Relaxed structures from a DFT study of H at the Σ13 (320)[001] symmetric tilt grain boundary in fcc Cu

They can include metastable forms and reference structures, such as a clean host or a free molecule. Learned potentials proposed many of the starting structures, and made any amorphous part.

A slab (Cu150H), relaxed in r2SCAN with the first 24 atoms held:
151
Lattice="5.3635 6.4461 0 -5.3635 6.4461 0 0 0 37.28" pbc="T T F"
Cu 0.001 3.443 16.398
Cu -1.787 9.889 16.398
Cu 1.788 9.889 16.398
Cu 0.001 1.024 16.873
Cu -1.787 7.47 16.873
Cu 1.788 7.47 16.873
Cu -1.787 4.942 17.011
Cu 1.788 4.942 17.011
Cu 0.001 11.388 17.011
Cu -1.787 2.52 18.138
Cu 1.788 2.519 18.138
Cu -3.575 6.287 18.144
Cu 0.001 6.287 18.144
Cu 3.576 6.287 18.144
Cu 0.001 8.966 18.138
Cu -1.787 4.937 19.281
Cu 1.788 4.937 19.281
Cu 0.001 11.383 19.281
Cu 0.001 1.023 19.424
Cu -1.787 7.469 19.424
Cu 1.788 7.469 19.424
Cu 0.001 3.444 19.907
Cu -1.787 9.89 19.907
Cu 1.788 9.89 19.907
Cu 0.002 1.497 6.509
Cu -1.786 7.944 6.509
Cu 1.79 7.943 6.509
Cu -1.786 5.475 6.938
Cu 1.789 5.475 6.938
Cu 0.002 11.921 6.938
Cu -1.786 2.987 7.358
Cu 1.79 2.987 7.359
Cu 0.002 9.433 7.359
Cu -3.574 6.945 7.828
Cu 0.002 6.945 7.828
Cu 3.577 6.945 7.828
Cu -3.574 4.456 8.281
Cu 0.002 4.456 8.28
Cu 3.578 4.456 8.281
Cu 0.002 2.006 8.865
Cu -1.786 8.453 8.865
Cu 1.79 8.452 8.865
Cu -1.786 5.962 9.346
Cu 1.79 5.962 9.346
Cu 0.002 12.408 9.346
Cu -1.787 3.485 9.824
Cu 1.789 3.486 9.824
Cu 0.001 9.931 9.824
Cu -3.575 7.45 10.346
Cu 0.001 7.45 10.346
Cu 3.577 7.45 10.346
Cu -3.574 4.963 10.797
Cu 0.001 4.963 10.796
Cu 3.577 4.963 10.796
Cu 0.001 2.487 11.332
Cu -1.787 8.933 11.332
Cu 1.789 8.933 11.332
Cu 0.001 0.013 11.823
Cu -1.787 6.459 11.823
Cu 1.789 6.459 11.823
Cu -1.787 3.963 12.284
Cu 1.789 3.963 12.285
Cu 0.001 10.409 12.284
Cu -3.575 7.951 12.85
Cu 0.001 7.951 12.849
Cu 3.577 7.951 12.849
Cu -3.575 5.461 13.258
Cu 0.001 5.461 13.258
Cu 3.577 5.461 13.258
Cu 0.001 2.972 13.834
Cu -1.786 9.418 13.834
Cu 1.789 9.418 13.833
Cu 0.001 0.527 14.32
Cu -1.787 6.973 14.32
Cu 1.789 6.973 14.32
Cu -1.787 4.441 14.703
Cu 1.789 4.441 14.704
Cu 0.002 10.886 14.703
Cu -3.575 8.464 15.41
Cu 0.001 8.463 15.411
Cu 3.576 8.463 15.411
Cu -3.575 5.968 15.691
Cu 0 5.968 15.691
Cu 3.576 5.968 15.691
Cu -3.575 5.969 20.595
Cu 0.002 5.968 20.595
Cu 3.575 5.968 20.595
Cu -3.575 8.464 20.882
Cu 0.001 8.463 20.883
Cu 3.575 8.462 20.883
Cu -1.785 4.442 21.593
Cu 1.789 4.441 21.595
Cu 0 10.889 21.593
Cu 0 0.528 21.971
Cu -1.785 6.974 21.971
Cu 1.789 6.972 21.977
Cu 0 2.972 22.462
Cu -1.785 9.419 22.462
Cu 1.789 9.419 22.456
Cu -3.574 5.463 23.025
Cu 0.004 5.464 23.025
Cu 3.575 5.464 23.025
Cu -3.574 7.952 23.439
Cu 0.002 7.952 23.446
Cu 3.577 7.952 23.447
Cu -1.787 3.965 24.013
Cu 1.79 3.962 24.02
Cu 0.003 10.411 24.013
Cu 0 0.015 24.467
Cu -1.784 6.461 24.467
Cu 1.79 6.46 24.481
Cu 0.002 2.487 24.963
Cu -1.787 8.933 24.963
Cu 1.789 8.932 24.956
Cu -3.574 4.967 25.482
Cu 0.002 4.963 25.479
Cu 3.577 4.963 25.479
Cu -3.574 7.456 25.939
Cu 0.002 7.453 25.953
Cu 3.578 7.453 25.953
Cu -1.791 3.474 26.477
Cu 1.789 3.475 26.499
Cu 0.007 9.92 26.477
Cu -1.789 5.965 26.946
Cu 0.005 12.411 26.947
Cu 1.79 5.953 26.968
Cu 1.79 8.45 27.445
Cu 0.001 2.006 27.452
Cu -1.784 8.452 27.451
Cu -3.573 4.475 27.945
Cu -0.011 4.478 27.931
Cu 3.591 4.478 27.93
Cu -3.573 6.971 28.408
Cu 0.009 6.961 28.421
Cu 3.572 6.961 28.421
Cu -1.782 2.976 29.003
Cu 1.791 2.971 29.022
Cu 0 9.423 29.002
Cu -1.786 5.455 29.46
Cu 1.79 5.476 29.502
Cu 0.004 11.901 29.46
Cu 0 1.492 29.904
Cu -1.782 7.939 29.904
Cu 1.79 7.957 29.919
Cu -0.009 4.001 30.358
Cu -1.773 10.448 30.358
Cu 1.791 10.431 30.352
H 1.792 3.991 30.547
Cu -3.573 6.458 30.767
Cu -0.026 6.504 30.789
Cu 3.607 6.504 30.788

A slab (Cu150H), relaxed in r2SCAN with the first 24 atoms held:
151
Lattice="5.3635 6.4461 0 -5.3635 6.4461 0 0 0 37.28" pbc="T T F"
Cu 0.001 3.443 16.398
Cu -1.787 9.889 16.398
Cu 1.788 9.889 16.398
Cu 0.001 1.024 16.873
Cu -1.787 7.47 16.873
Cu 1.788 7.47 16.873
Cu -1.787 4.942 17.011
Cu 1.788 4.942 17.011
Cu 0.001 11.388 17.011
Cu -1.787 2.52 18.138
Cu 1.788 2.519 18.138
Cu -3.575 6.287 18.144
Cu 0.001 6.287 18.144
Cu 3.576 6.287 18.144
Cu 0.001 8.966 18.138
Cu -1.787 4.937 19.281
Cu 1.788 4.937 19.281
Cu 0.001 11.383 19.281
Cu 0.001 1.023 19.424
Cu -1.787 7.469 19.424
Cu 1.788 7.469 19.424
Cu 0.001 3.444 19.907
Cu -1.787 9.89 19.907
Cu 1.788 9.89 19.907
H -4.4 6.652 6.143
Cu -0.049 1.503 6.507
Cu -1.715 7.969 6.497
Cu 1.807 7.956 6.518
Cu -1.731 5.468 6.93
Cu 1.804 5.483 6.941
Cu -0.008 11.918 6.907
Cu -1.776 2.991 7.374
Cu 1.802 3.001 7.364
Cu 0.024 9.448 7.374
Cu -3.554 6.94 7.734
Cu 0.022 6.947 7.839
Cu 3.554 6.95 7.872
Cu 0.019 4.449 8.283
Cu -3.56 4.459 8.298
Cu 3.595 4.462 8.278
Cu 0.004 2.01 8.877
Cu -1.792 8.443 8.854
Cu 1.788 8.458 8.883
Cu -1.791 5.961 9.328
Cu 0.004 12.409 9.346
Cu 1.786 5.956 9.361
Cu -1.784 3.488 9.838
Cu 1.796 3.484 9.826
Cu -0.004 9.933 9.827
Cu -3.576 7.439 10.309
Cu -0.001 7.451 10.35
Cu 3.58 7.452 10.361
Cu -3.576 4.963 10.802
Cu -0.004 4.964 10.793
Cu 3.576 4.965 10.8
Cu 0.009 2.488 11.34
Cu -1.789 8.932 11.327
Cu 1.79 8.935 11.34
Cu 0.005 0.013 11.825
Cu -1.791 6.458 11.816
Cu 1.787 6.463 11.83
Cu -1.786 3.963 12.29
Cu 1.788 3.967 12.285
Cu 0 10.411 12.283
Cu -3.571 7.948 12.835
Cu -0.002 7.951 12.85
Cu 3.579 7.953 12.855
Cu -3.573 5.46 13.263
Cu 0 5.461 13.256
Cu 3.578 5.463 13.261
Cu 0.005 2.973 13.838
Cu -1.788 9.419 13.829
Cu 1.786 9.418 13.838
Cu 0.005 0.528 14.32
Cu -1.788 6.972 14.319
Cu 1.788 6.974 14.322
Cu -1.787 4.44 14.705
Cu 1.79 4.442 14.704
Cu 0 10.887 14.703
Cu -3.573 8.463 15.404
Cu -0.002 8.464 15.411
Cu 3.577 8.464 15.411
Cu -3.575 5.967 15.694
Cu 0.001 5.966 15.69
Cu 3.577 5.968 15.692
Cu -3.575 5.968 20.596
Cu 0 5.969 20.596
Cu 3.576 5.968 20.596
Cu -3.575 8.463 20.884
Cu 0 8.464 20.883
Cu 3.576 8.463 20.884
Cu -1.787 4.442 21.592
Cu 1.789 4.442 21.593
Cu 0.001 10.888 21.593
Cu 0.001 0.527 21.972
Cu -1.787 6.973 21.972
Cu 1.789 6.973 21.973
Cu 0.001 2.972 22.459
Cu -1.787 9.419 22.459
Cu 1.789 9.418 22.459
Cu -3.574 5.462 23.027
Cu 0.001 5.462 23.027
Cu 3.577 5.462 23.027
Cu -3.574 7.952 23.444
Cu 0.001 7.951 23.443
Cu 3.577 7.952 23.443
Cu -1.787 3.964 24.015
Cu 1.789 3.964 24.016
Cu 0.001 10.41 24.015
Cu 0.001 0.014 24.469
Cu -1.787 6.46 24.469
Cu 1.789 6.46 24.469
Cu 0.001 2.486 24.959
Cu -1.786 8.932 24.959
Cu 1.789 8.932 24.959
Cu -3.574 4.964 25.486
Cu 0.001 4.964 25.486
Cu 3.577 4.965 25.486
Cu -3.574 7.453 25.946
Cu 0.001 7.453 25.945
Cu 3.577 7.453 25.945
Cu -1.787 3.477 26.482
Cu 1.79 3.477 26.482
Cu 0.001 9.923 26.482
Cu -1.786 5.961 26.953
Cu 1.79 5.962 26.953
Cu 0.002 12.408 26.953
Cu 0.002 2.003 27.442
Cu -1.786 8.449 27.442
Cu 1.79 8.449 27.442
Cu -3.573 4.474 27.949
Cu 0.002 4.474 27.949
Cu 3.578 4.474 27.95
Cu -3.573 6.971 28.416
Cu 0.002 6.971 28.416
Cu 3.578 6.971 28.416
Cu -1.785 2.974 28.999
Cu 1.79 2.974 28.999
Cu 0.003 9.42 28.999
Cu -1.785 5.46 29.464
Cu 1.79 5.46 29.464
Cu 0.002 11.906 29.464
Cu 0.002 1.507 29.915
Cu -1.785 7.953 29.916
Cu 1.79 7.953 29.916
Cu 0.003 3.99 30.352
Cu -1.785 10.436 30.352
Cu 1.79 10.436 30.352
Cu -3.573 6.469 30.772
Cu 0.003 6.469 30.773
Cu 3.578 6.469 30.772
